Relaxed structures: I4/mcm Cr5B3(112) on R-3m Sb2Te3(0001)

2 cells of Cr5B3(112) on 6 of Sb2Te3(0001), with [1-10] along [10-10]; the film is strained by +3.1% and −3.0% in the plane and +0.3% along its normal. The learned potential PET-MAD placed the film on the substrate, for up to three pairs of terminations. DFT then relaxed up to 6 Å on each side of the interface, with the rest of the substrate held and the rest of the film rigid, and the same atoms of each slab alone.

The interface (48 B, 80 Cr, 36 Sb and 54 Te atoms), relaxed in r2SCAN+rVV10:
218
Lattice="0 7.4168 0 -12.8462 0 0 0 0 56" pbc="T T F"
Te -12.841 0 7.227
Te -8.559 0 7.227
Te -4.277 0 7.227
Te -10.7 3.709 7.227
Te -6.418 3.709 7.227
Te -2.136 3.709 7.227
Sb -10.701 1.239 8.918
Sb -6.419 1.239 8.918
Sb -2.137 1.239 8.918
Sb -12.842 4.948 8.918
Sb -8.56 4.948 8.918
Sb -4.278 4.948 8.918
Te -12.844 2.474 10.89
Te -8.562 2.474 10.89
Te -4.28 2.474 10.89
Te -10.703 6.183 10.89
Te -6.421 6.183 10.89
Te -2.139 6.183 10.89
Sb -8.564 0 12.858
Sb -4.282 0 12.858
Sb 0 0 12.858
Sb -10.705 3.708 12.858
Sb -6.423 3.708 12.858
Sb -2.141 3.708 12.858
Te -10.705 1.236 14.559
Te -6.423 1.236 14.559
Te -2.141 1.236 14.559
Te -8.564 4.944 14.559
Te -4.282 4.944 14.559
Te 0 4.944 14.559
Te -8.564 2.472 17.588
Te -4.282 2.472 17.588
Te 0 2.472 17.588
Te -10.705 6.181 17.588
Te -6.423 6.181 17.588
Te -2.141 6.181 17.588
Sb -8.564 0 19.289
Sb -4.282 0 19.289
Sb 0 0 19.289
Sb -10.705 3.708 19.289
Sb -6.423 3.708 19.289
Sb -2.141 3.708 19.289
Te -10.705 1.236 21.263
Te -6.423 1.236 21.263
Te -2.141 1.236 21.263
Te -8.564 4.944 21.263
Te -4.282 4.944 21.263
Te 0 4.944 21.263
Sb -8.564 2.472 23.236
Sb -4.282 2.472 23.236
Sb 0 2.472 23.236
Sb -10.705 6.181 23.236
Sb -6.423 6.181 23.236
Sb -2.141 6.181 23.236
Te -8.564 0 24.938
Te -4.282 0 24.938
Te 0 0 24.938
Te -10.705 3.708 24.938
Te -6.423 3.708 24.938
Te -2.141 3.708 24.938
Te -10.705 1.236 27.967
Te -6.423 1.236 27.967
Te -2.141 1.236 27.967
Te -8.564 4.944 27.967
Te -4.282 4.944 27.967
Te 0 4.944 27.967
Sb -8.564 2.472 29.668
Sb -4.282 2.472 29.668
Sb 0 2.472 29.668
Sb -10.705 6.181 29.668
Sb -6.423 6.181 29.668
Sb -2.141 6.181 29.668
Te -2.135 3.61 31.543
Te -0.067 7.315 31.487
Te -10.604 3.758 31.584
Te -8.518 0.017 31.741
Te -4.241 7.362 31.684
Te -6.484 3.821 31.902
Sb -4.134 4.818 33.219
Sb -11.23 1.562 33.345
Sb -6.792 1.441 33.558
Sb -0.427 3.522 33.972
Sb -9.047 2.41 35.231
Sb -2.795 2.375 35.18
Te -11.757 0.348 36.307
Te -5.292 0.293 36.323
Te -5.372 4.308 36.311
Te -2.078 6.019 36.27
Te -8.476 6.163 36.266
Te -11.676 4.424 36.359
B -7.844 2.328 37.434
B -1.446 2.364 37.398
Cr -9.562 1.104 37.589
Cr -3.137 1.124 37.6
Cr -9.557 3.55 37.616
Cr -3.153 3.597 37.61
Cr -5.729 2.321 37.867
Cr -12.165 2.357 37.864
Cr -7.284 0.417 38.116
Cr -0.876 0.436 38.095
Cr -7.306 4.256 38.126
Cr -0.861 4.267 38.106
Cr -8.808 6.045 38.788
Cr -2.385 6.054 38.796
Cr -4.899 4.759 38.926
Cr -11.315 7.343 38.93
Cr -4.889 7.335 38.938
Cr -11.308 4.761 38.962
B -6.608 6.047 39.011
B -0.183 6.057 39.004
Cr -8.058 2.334 39.567
Cr -1.639 2.348 39.555
B -9.289 0.51 39.709
B -2.869 0.521 39.712
B -12.538 1.46 39.703
B -6.109 1.453 39.717
B -12.539 3.228 39.712
B -6.111 3.221 39.71
B -9.284 4.162 39.718
B -2.869 4.172 39.72
Cr -10.508 2.337 39.857
Cr -4.086 2.342 39.857
B -5.543 6.048 40.462
B -11.97 6.057 40.463
Cr -7.282 4.769 40.595
Cr -0.865 4.776 40.591
Cr -7.285 7.326 40.594
Cr -0.865 7.335 40.588
Cr -9.747 6.049 40.859
Cr -3.328 6.052 40.858
Cr -11.322 0.493 41.241
Cr -4.898 0.49 41.247
Cr -11.325 4.194 41.246
Cr -4.894 4.191 41.241
Cr -6.437 2.341 41.639
Cr -0.013 2.342 41.635
Cr -8.944 1.08 41.865
Cr -2.521 1.08 41.864
Cr -8.946 3.604 41.868
Cr -2.522 3.604 41.864
B -10.685 2.343 42.034
B -4.262 2.341 42.035
Cr -5.689 6.049 42.615
Cr -12.113 6.052 42.615
B -6.912 0.486 42.755
B -0.489 0.486 42.755
B -6.91 4.198 42.755
B -0.487 4.198 42.755
B -10.123 5.167 42.756
B -3.7 5.167 42.756
B -10.123 6.933 42.757
B -3.7 6.933 42.757
Cr -8.139 6.05 42.904
Cr -1.716 6.05 42.904
B -9.562 2.341 43.471
B -3.139 2.341 43.471
Cr -11.303 1.073 43.649
Cr -4.88 1.073 43.649
Cr -11.303 3.609 43.65
Cr -4.88 3.609 43.65
Cr -7.379 2.343 43.856
Cr -0.956 2.343 43.856
Cr -8.916 0.495 44.244
Cr -2.493 0.495 44.244
Cr -8.916 4.189 44.243
Cr -2.493 4.189 44.243
Cr -10.497 6.051 44.662
Cr -4.074 6.051 44.662
Cr -6.538 4.76 44.908
Cr -0.115 4.76 44.908
Cr -6.538 7.342 44.908
Cr -0.115 7.342 44.908
B -8.271 6.05 45.021
B -1.847 6.05 45.021
Cr -9.747 2.343 45.625
Cr -3.324 2.343 45.625
B -10.962 0.501 45.776
B -4.539 0.501 45.776
B -7.737 1.462 45.804
B -1.314 1.462 45.804
B -7.737 3.221 45.804
B -1.313 3.221 45.804
B -10.967 4.184 45.779
B -4.544 4.184 45.779
Cr -12.172 2.341 45.903
Cr -5.748 2.341 45.903
B -7.168 6.05 46.46
B -0.745 6.05 46.46
Cr -8.971 4.801 46.552
Cr -2.548 4.801 46.552
Cr -8.972 7.297 46.554
Cr -2.549 7.297 46.554
Cr -11.423 6.053 46.803
Cr -5 6.053 46.803
Cr -6.616 0.515 47.467
Cr -0.193 0.515 47.467
Cr -6.615 4.171 47.469
Cr -0.192 4.171 47.469
Cr -8.213 2.343 47.708
Cr -1.79 2.343 47.708
Cr -10.621 1.052 47.908
Cr -4.198 1.052 47.908
Cr -10.622 3.633 47.909
Cr -4.199 3.633 47.909
B -12.293 2.342 48.057
B -5.87 2.342 48.057
Cr -7.348 6.053 48.526
Cr -0.925 6.053 48.526
B -8.6 0.398 48.555
B -2.177 0.398 48.555
B -8.599 4.293 48.553
B -2.176 4.293 48.553
Cr -9.822 6.053 48.678
Cr -3.399 6.053 48.678
B -11.751 5.22 48.789
B -5.328 5.22 48.789
B -11.75 6.886 48.79
B -5.327 6.886 48.79

The strained slab of I4/mcm Cr5B3(112) alone (48 B and 80 Cr atoms), relaxed in r2SCAN+rVV10:
128
Lattice="0 7.4168 0 -12.8462 0 0 0 0 25.6" pbc="T T F"
B -7.896 2.328 7.069
B -1.473 2.328 7.069
Cr -9.73 1.211 7.475
Cr -3.307 1.211 7.475
Cr -9.729 3.446 7.475
Cr -3.306 3.446 7.475
Cr -12.143 2.328 7.573
Cr -5.72 2.328 7.573
Cr -7.413 0.486 7.958
Cr -0.99 0.486 7.958
Cr -7.414 4.171 7.959
Cr -0.991 4.171 7.959
Cr -8.847 6.037 8.385
Cr -2.424 6.037 8.385
B -6.62 6.037 8.513
B -0.197 6.037 8.513
Cr -11.331 4.742 8.6
Cr -4.908 4.742 8.6
Cr -11.331 7.331 8.6
Cr -4.908 7.331 8.6
Cr -8.094 2.328 9.298
Cr -1.67 2.328 9.298
B -9.321 0.483 9.447
B -2.898 0.483 9.447
B -12.549 1.445 9.408
B -6.126 1.445 9.408
B -12.549 3.211 9.408
B -6.126 3.211 9.408
B -9.321 4.173 9.447
B -2.898 4.173 9.447
Cr -10.555 2.328 9.611
Cr -4.132 2.328 9.611
B -11.99 6.037 10.124
B -5.567 6.037 10.124
Cr -7.299 4.785 10.295
Cr -0.876 4.785 10.295
Cr -7.299 7.288 10.295
Cr -0.876 7.288 10.295
Cr -9.784 6.037 10.539
Cr -3.361 6.037 10.539
Cr -11.378 0.476 10.96
Cr -4.955 0.476 10.96
Cr -11.378 4.181 10.96
Cr -4.955 4.181 10.96
Cr -6.48 2.328 11.341
Cr -0.057 2.328 11.341
Cr -8.966 1.061 11.563
Cr -2.543 1.061 11.563
Cr -8.966 3.595 11.563
Cr -2.543 3.595 11.563
B -10.71 2.328 11.748
B -4.287 2.328 11.748
Cr -12.133 6.037 12.319
Cr -5.71 6.037 12.319
B -6.939 0.472 12.455
B -0.516 0.472 12.455
B -6.938 4.184 12.455
B -0.514 4.184 12.455
B -10.15 5.154 12.456
B -3.727 5.154 12.456
B -10.15 6.92 12.457
B -3.727 6.92 12.457
Cr -8.166 6.036 12.605
Cr -1.743 6.036 12.605
B -9.589 2.328 13.171
B -3.166 2.328 13.171
Cr -11.33 1.06 13.35
Cr -4.907 1.06 13.35
Cr -11.331 3.595 13.35
Cr -4.907 3.595 13.35
Cr -7.406 2.329 13.556
Cr -0.983 2.329 13.556
Cr -8.943 0.482 13.944
Cr -2.52 0.482 13.944
Cr -8.943 4.176 13.943
Cr -2.52 4.176 13.943
Cr -10.524 6.037 14.362
Cr -4.101 6.037 14.362
Cr -6.565 4.747 14.608
Cr -0.142 4.747 14.608
Cr -6.566 7.328 14.608
Cr -0.143 7.328 14.608
B -8.298 6.037 14.721
B -1.875 6.037 14.721
Cr -9.774 2.329 15.325
Cr -3.351 2.329 15.325
B -10.989 0.487 15.476
B -4.566 0.487 15.476
B -7.764 1.449 15.504
B -1.341 1.449 15.504
B -7.764 3.207 15.505
B -1.341 3.207 15.505
B -10.994 4.17 15.479
B -4.571 4.17 15.479
Cr -12.199 2.328 15.603
Cr -5.776 2.328 15.603
B -7.195 6.036 16.16
B -0.772 6.036 16.16
Cr -8.999 4.788 16.253
Cr -2.576 4.788 16.253
Cr -8.999 7.283 16.254
Cr -2.576 7.283 16.254
Cr -11.45 6.039 16.503
Cr -5.027 6.039 16.503
Cr -6.643 0.501 17.167
Cr -0.22 0.501 17.167
Cr -6.642 4.157 17.169
Cr -0.219 4.157 17.169
Cr -8.24 2.33 17.408
Cr -1.817 2.33 17.408
Cr -10.648 1.039 17.608
Cr -4.225 1.039 17.608
Cr -10.649 3.619 17.609
Cr -4.226 3.619 17.609
B -12.32 2.329 17.757
B -5.897 2.329 17.757
Cr -7.375 6.039 18.227
Cr -0.952 6.039 18.227
B -8.627 0.384 18.256
B -2.204 0.384 18.256
B -8.627 4.279 18.253
B -2.203 4.279 18.253
Cr -9.849 6.039 18.378
Cr -3.426 6.039 18.378
B -11.778 5.207 18.489
B -5.355 5.207 18.489
B -11.777 6.872 18.49
B -5.354 6.872 18.49

The interface (48 B, 80 Cr, 36 Sb and 54 Te atoms), relaxed in r2SCAN+rVV10:
218
Lattice="0 7.4168 0 -12.8462 0 0 0 0 56" pbc="T T F"
Te -12.841 0 7.299
Te -8.559 0 7.299
Te -4.277 0 7.299
Te -10.7 3.709 7.299
Te -6.418 3.709 7.299
Te -2.136 3.709 7.299
Sb -10.701 1.239 8.991
Sb -6.419 1.239 8.991
Sb -2.137 1.239 8.991
Sb -12.842 4.948 8.991
Sb -8.56 4.948 8.991
Sb -4.278 4.948 8.991
Te -12.844 2.474 10.963
Te -8.562 2.474 10.963
Te -4.28 2.474 10.963
Te -10.703 6.183 10.963
Te -6.421 6.183 10.963
Te -2.139 6.183 10.963
Sb -8.564 0 12.93
Sb -4.282 0 12.93
Sb 0 0 12.93
Sb -10.705 3.708 12.93
Sb -6.423 3.708 12.93
Sb -2.141 3.708 12.93
Te -10.705 1.236 14.631
Te -6.423 1.236 14.631
Te -2.141 1.236 14.631
Te -8.564 4.944 14.631
Te -4.282 4.944 14.631
Te 0 4.944 14.631
Te -8.564 2.472 17.66
Te -4.282 2.472 17.66
Te 0 2.472 17.66
Te -10.705 6.181 17.66
Te -6.423 6.181 17.66
Te -2.141 6.181 17.66
Sb -8.564 0 19.361
Sb -4.282 0 19.361
Sb 0 0 19.361
Sb -10.705 3.708 19.361
Sb -6.423 3.708 19.361
Sb -2.141 3.708 19.361
Te -10.705 1.236 21.335
Te -6.423 1.236 21.335
Te -2.141 1.236 21.335
Te -8.564 4.944 21.335
Te -4.282 4.944 21.335
Te 0 4.944 21.335
Sb -8.564 2.472 23.309
Sb -4.282 2.472 23.309
Sb 0 2.472 23.309
Sb -10.705 6.181 23.309
Sb -6.423 6.181 23.309
Sb -2.141 6.181 23.309
Te -8.564 0 25.01
Te -4.282 0 25.01
Te 0 0 25.01
Te -10.705 3.708 25.01
Te -6.423 3.708 25.01
Te -2.141 3.708 25.01
Te -10.705 1.236 28.039
Te -6.423 1.236 28.039
Te -2.141 1.236 28.039
Te -8.564 4.944 28.039
Te -4.282 4.944 28.039
Te 0 4.944 28.039
Sb -8.564 2.472 29.74
Sb -4.282 2.472 29.74
Sb 0 2.472 29.74
Sb -10.705 6.181 29.74
Sb -6.423 6.181 29.74
Sb -2.141 6.181 29.74
Te -6.511 3.701 31.667
Te -2.04 3.718 31.676
Te -10.674 3.768 31.749
Te -8.558 7.403 31.715
Te -4.284 7.408 31.701
Te 0 7.379 31.769
Sb -10.692 1.273 33.026
Sb -4.28 4.433 33.187
Sb -4.29 1.635 34.226
Sb -1.148 1.802 35.175
Sb -12.557 4.257 35.274
Te -7.104 2.267 35.39
Sb -8.073 5.947 35.369
Te -2.012 6.091 35.393
Te -5.153 6.318 35.977
Te -10.875 6.616 35.981
Te -10.148 2.831 36.715
Te -3.82 3.054 36.813
Cr -7.657 0.532 37.361
Cr -1.355 0.486 37.408
Cr -7.824 4.074 37.401
Cr -1.435 4.099 37.365
Cr -9.077 6.086 37.867
Cr -11.677 4.746 37.978
Cr -2.678 6.054 37.953
Cr -5.278 4.758 38.138
B -0.558 6.032 38.141
B -6.996 6.033 38.161
Cr -11.75 7.389 38.197
Cr -5.3 7.378 38.239
B -0.064 1.506 38.82
B -6.469 3.214 38.844
B -0.046 3.227 38.8
B -3.232 0.52 38.919
B -6.474 1.502 38.859
Cr -2.017 2.348 38.87
Cr -8.446 2.361 38.905
B -9.658 0.518 38.954
B -9.652 4.23 38.978
B -3.243 4.218 39.039
Cr -10.918 2.358 39.149
Cr -4.489 2.335 39.178
B -12.327 6.027 39.602
B -5.924 6.048 39.656
Cr -7.64 4.782 39.809
Cr -1.208 4.777 39.794
Cr -7.664 7.328 39.805
Cr -1.236 7.313 39.813
Cr -10.134 6.064 40.039
Cr -3.706 6.076 40.06
Cr -11.694 4.192 40.416
Cr -11.736 0.5 40.451
Cr -5.326 0.502 40.496
Cr -5.291 4.198 40.458
Cr -6.828 2.358 40.837
Cr -0.412 2.355 40.812
Cr -9.332 1.081 41.078
Cr -2.893 1.082 41.077
Cr -9.323 3.619 41.082
Cr -2.896 3.623 41.098
B -11.073 2.35 41.261
B -4.641 2.352 41.272
Cr -12.49 6.053 41.802
Cr -6.074 6.058 41.828
B -7.297 0.497 41.949
B -0.864 0.497 41.944
B -0.869 4.202 41.948
B -7.297 4.205 41.955
B -10.511 5.175 41.956
B -4.085 5.179 41.968
B -10.508 6.939 41.96
B -4.082 6.942 41.973
Cr -8.514 6.059 42.088
Cr -2.083 6.059 42.092
B -9.95 2.35 42.675
B -3.527 2.35 42.675
Cr -11.691 1.082 42.854
Cr -5.268 1.082 42.854
Cr -11.691 3.618 42.854
Cr -5.268 3.618 42.854
Cr -7.767 2.351 43.061
Cr -1.344 2.351 43.061
Cr -9.301 0.496 43.473
Cr -2.877 0.496 43.473
Cr -9.303 4.204 43.474
Cr -2.879 4.204 43.474
Cr -10.837 6.059 43.887
Cr -4.413 6.059 43.887
Cr -6.913 4.791 44.093
Cr -0.49 4.791 44.093
Cr -6.912 7.327 44.094
Cr -0.489 7.327 44.094
B -8.664 6.059 44.258
B -2.24 6.059 44.258
Cr -10.109 2.351 44.838
Cr -3.686 2.351 44.838
B -11.333 0.503 45.019
B -4.91 0.503 45.019
B -8.111 1.466 44.977
B -1.688 1.466 44.977
B -8.11 3.234 44.977
B -1.687 3.234 44.977
B -11.336 4.198 45.019
B -4.913 4.198 45.019
Cr -12.551 2.35 45.122
Cr -6.128 2.35 45.122
B -7.557 6.059 45.673
B -1.134 6.059 45.673
Cr -9.308 4.791 45.837
Cr -2.885 4.791 45.837
Cr -9.307 7.325 45.838
Cr -2.884 7.325 45.838
Cr -11.814 6.06 46.078
Cr -5.391 6.06 46.078
Cr -6.933 0.493 46.52
Cr -0.51 0.493 46.52
Cr -6.934 4.209 46.523
Cr -0.511 4.209 46.523
Cr -8.568 2.352 46.893
Cr -2.145 2.352 46.893
B -12.658 2.35 47.235
B -6.235 2.35 47.235
Cr -10.955 1.017 47.262
Cr -4.532 1.017 47.262
Cr -10.955 3.685 47.259
Cr -4.532 3.685 47.259
Cr -10.202 6.061 47.846
Cr -7.706 6.059 47.779
Cr -3.778 6.061 47.846
Cr -1.283 6.059 47.779
B -8.88 0.438 47.938
B -2.457 0.438 47.938
B -8.882 4.265 47.937
B -2.459 4.265 47.937
B -12.178 5.213 48.077
B -5.755 5.213 48.077
B -12.18 6.904 48.078
B -5.757 6.904 48.078
Cr -7.004 1.157 48.724
Cr -0.581 1.157 48.724
B -11.691 2.352 48.706
B -5.268 2.352 48.706
Cr -7.007 3.545 48.722
Cr -0.584 3.545 48.722
Cr -9.473 2.352 48.781
Cr -3.05 2.352 48.781

The strained slab of I4/mcm Cr5B3(112) alone (48 B and 80 Cr atoms), relaxed in r2SCAN+rVV10:
128
Lattice="0 7.4168 0 -12.8462 0 0 0 0 25.6" pbc="T T F"
Cr -7.817 0.601 7.169
Cr -1.393 0.601 7.169
Cr -7.817 4.152 7.169
Cr -1.393 4.152 7.169
B -6.888 6.085 7.588
B -0.465 6.085 7.588
Cr -9.082 6.085 7.662
Cr -2.659 6.085 7.662
Cr -11.588 4.809 7.816
Cr -5.165 4.809 7.816
Cr -11.588 7.361 7.816
Cr -5.165 7.361 7.816
B -12.764 1.528 8.358
B -6.341 1.528 8.358
B -12.764 3.225 8.359
B -6.341 3.225 8.359
B -9.615 0.608 8.473
B -3.192 0.608 8.473
Cr -8.338 2.377 8.516
Cr -1.915 2.377 8.516
B -9.615 4.146 8.473
B -3.192 4.146 8.473
Cr -10.815 2.377 8.74
Cr -4.392 2.377 8.74
B -12.288 6.085 9.242
B -5.865 6.085 9.242
Cr -7.573 4.806 9.371
Cr -1.15 4.806 9.371
Cr -7.573 7.364 9.371
Cr -1.15 7.364 9.371
Cr -9.997 6.085 9.646
Cr -3.574 6.085 9.646
Cr -11.637 0.519 10.024
Cr -5.214 0.519 10.024
Cr -11.637 4.235 10.024
Cr -5.214 4.235 10.024
Cr -6.729 2.377 10.404
Cr -0.306 2.377 10.404
Cr -9.227 1.105 10.685
Cr -2.804 1.105 10.685
Cr -9.227 3.648 10.685
Cr -2.804 3.648 10.685
B -10.978 2.377 10.837
B -4.555 2.377 10.837
Cr -12.409 6.085 11.411
Cr -5.986 6.085 11.411
B -7.207 0.529 11.534
B -0.783 0.529 11.534
B -7.206 4.225 11.534
B -0.783 4.225 11.534
B -10.421 5.203 11.551
B -3.998 5.203 11.551
B -10.421 6.967 11.551
B -3.998 6.967 11.551
Cr -8.418 6.085 11.692
Cr -1.995 6.085 11.692
B -9.861 2.377 12.263
B -3.438 2.377 12.263
Cr -11.602 1.108 12.442
Cr -5.179 1.108 12.442
Cr -11.602 3.644 12.442
Cr -5.179 3.644 12.442
Cr -7.678 2.378 12.649
Cr -1.255 2.378 12.649
Cr -9.211 0.523 13.061
Cr -2.788 0.523 13.061
Cr -9.213 4.231 13.062
Cr -2.79 4.231 13.062
Cr -10.747 6.085 13.475
Cr -4.324 6.085 13.475
Cr -6.824 4.818 13.68
Cr -0.401 4.818 13.68
Cr -6.823 7.354 13.681
Cr -0.4 7.354 13.681
B -8.574 6.085 13.846
B -2.151 6.085 13.846
Cr -10.02 2.377 14.425
Cr -3.597 2.377 14.425
B -11.244 0.529 14.607
B -4.821 0.529 14.607
B -8.022 1.493 14.565
B -1.599 1.493 14.565
B -8.021 3.26 14.565
B -1.598 3.26 14.565
B -11.247 4.224 14.607
B -4.824 4.224 14.607
Cr -12.462 2.377 14.709
Cr -6.039 2.377 14.709
B -7.468 6.085 15.261
B -1.045 6.085 15.261
Cr -9.218 4.817 15.425
Cr -2.795 4.817 15.425
Cr -9.218 7.352 15.426
Cr -2.795 7.352 15.426
Cr -11.725 6.087 15.665
Cr -5.302 6.087 15.665
Cr -6.844 0.519 16.108
Cr -0.421 0.519 16.108
Cr -6.845 4.236 16.11
Cr -0.422 4.236 16.11
Cr -8.479 2.378 16.481
Cr -2.056 2.378 16.481
Cr -10.866 1.043 16.85
Cr -4.443 1.043 16.85
B -12.569 2.377 16.823
B -6.146 2.377 16.823
Cr -10.866 3.712 16.846
Cr -4.443 3.712 16.846
Cr -10.112 6.087 17.434
Cr -7.617 6.086 17.367
Cr -3.689 6.087 17.434
Cr -1.194 6.086 17.367
B -8.791 0.465 17.526
B -2.368 0.465 17.526
B -8.793 4.291 17.524
B -2.37 4.291 17.524
B -12.089 5.24 17.665
B -5.666 5.24 17.665
B -12.091 6.931 17.666
B -5.668 6.931 17.666
Cr -6.915 1.184 18.312
Cr -0.492 1.184 18.312
B -11.602 2.379 18.294
B -5.179 2.379 18.294
Cr -6.918 3.571 18.309
Cr -0.495 3.571 18.309
Cr -9.383 2.379 18.369
Cr -2.96 2.379 18.369
